Relaxed structures: Al0.875Ga0.125Sb/In0.75Al0.0625Ga0.1875As on InAs(001)

Each layer is strained to the substrate's lattice, and an alloy is one quasirandom cell.

Bulk In0.75Al0.0625Ga0.1875As, strained in its (001) plane (1 Al, 16 As, 3 Ga and 12 In atoms), relaxed in r2SCAN+rVV10:
32
Lattice="8.6069 0 0 0 8.6069 0 0 0 11.7208" pbc="T T T"
Al 4.356 4.319 0.759
In 8.554 4.322 0.761
In 4.36 8.589 0.756
In 8.545 8.586 0.759
As 2.253 4.317 2.08
As 2.149 8.601 2.167
As 6.359 4.304 2.273
As 6.451 0.002 2.362
In 2.166 2.176 3.633
In 2.166 6.437 3.627
Ga 6.434 6.439 3.641
Ga 6.434 2.171 3.652
As 8.497 2.162 5.042
As 8.506 6.445 5.009
As 4.4 6.457 5.04
As 4.409 2.152 5.073
In 4.362 4.323 6.567
In 8.55 4.323 6.56
In 4.359 8.588 6.575
In 8.547 8.587 6.567
As 2.159 0 8.028
As 2.152 4.304 7.998
As 6.457 4.402 8.149
As 6.444 8.502 8.179
In 2.179 2.169 9.542
In 2.174 6.439 9.542
In 6.439 2.165 9.557
Ga 6.438 6.433 9.566
As 8.504 6.453 10.931
As -0.001 2.15 11.014
As 4.412 6.355 11.021
As 4.318 2.253 11.104

A superlattice of the two layers (23 Al, 24 As, 8 Ga, 17 In and 24 Sb atoms), relaxed in r2SCAN:
96
Lattice="8.6069 0 0 0 8.6069 0 0 0 36.2627" pbc="T T T"
Al 8.565 0.006 0.714
Al 8.567 4.301 0.742
Al 4.346 0.006 0.758
Ga 4.348 4.301 0.798
Sb 2.142 0.004 2.252
Sb 6.467 0.005 2.339
Sb 2.146 4.302 2.272
Sb 6.468 4.301 2.359
Al 2.151 2.148 3.841
Al 2.151 6.462 3.833
Al 6.46 2.148 3.896
Al 6.46 6.462 3.889
Sb 4.293 2.15 5.429
Sb 0.014 2.152 5.435
Sb 0.017 6.457 5.426
Sb 4.291 6.459 5.421
Al 0.008 4.308 6.991
Al 4.301 4.308 6.988
Al 0.008 8.604 6.995
Al 4.301 8.604 6.991
Sb 2.157 0.001 8.556
Sb 2.153 4.303 8.553
Sb 6.458 4.31 8.551
Sb 6.455 8.6 8.553
Al 2.154 2.153 10.114
Al 6.458 2.152 10.113
Al 2.153 6.455 10.109
Ga 6.456 6.454 10.113
Sb 0.004 2.142 11.676
Sb 4.304 2.156 11.67
Sb 4.309 6.451 11.662
Sb 8.605 6.464 11.667
Al 0.005 4.306 13.215
Ga 4.304 4.307 13.212
Al 4.305 8.605 13.223
Al 0.005 8.604 13.254
Sb 2.164 4.307 14.772
Sb 6.448 4.305 14.751
Sb 2.175 8.603 14.814
Sb 6.438 8.605 14.795
Al 6.431 2.17 16.327
Al 6.431 6.437 16.334
Al 2.184 2.169 16.36
Al 2.184 6.438 16.369
Sb 8.592 2.153 17.834
Sb 8.593 6.453 17.845
Sb 4.327 2.248 17.937
Sb 4.327 6.358 17.947
In 4.348 0.005 19.592
In 8.553 0.005 19.596
Al 4.341 4.297 19.625
In 8.562 4.298 19.597
As 2.147 0.015 21.028
As 2.243 4.29 20.953
As 6.364 4.298 21.118
As 6.448 0.004 21.197
In 2.162 2.169 22.526
Ga 6.433 2.165 22.513
In 2.161 6.44 22.476
Ga 6.433 6.44 22.494
As 4.415 2.15 23.947
As 8.486 2.161 23.921
As 8.504 6.444 23.871
As 4.396 6.456 23.897
In 4.362 4.326 25.442
In 8.544 4.325 25.436
In 4.359 8.584 25.449
In 8.541 8.582 25.442
As 2.157 0 26.907
As 2.15 4.304 26.879
As 6.454 4.402 27.032
As 6.441 8.501 27.06
In 2.175 2.168 28.431
In 6.437 2.164 28.446
In 2.17 6.439 28.428
Ga 6.435 6.433 28.452
As 8.499 6.455 29.823
As 8.602 2.148 29.913
As 4.41 6.357 29.91
As 4.315 2.251 30
Al 4.355 4.323 31.375
In 8.549 4.326 31.381
In 4.358 8.585 31.38
In 8.538 8.581 31.388
As 2.253 4.331 32.695
As 2.149 8.588 32.796
As 6.352 4.309 32.902
As 6.443 8.604 33.003
In 2.17 2.183 34.232
Ga 6.428 2.178 34.286
In 2.171 6.431 34.278
Ga 6.428 6.432 34.298
As 4.39 2.163 35.718
As 8.514 2.174 35.669
As 4.398 6.448 35.738
As 8.507 6.436 35.689
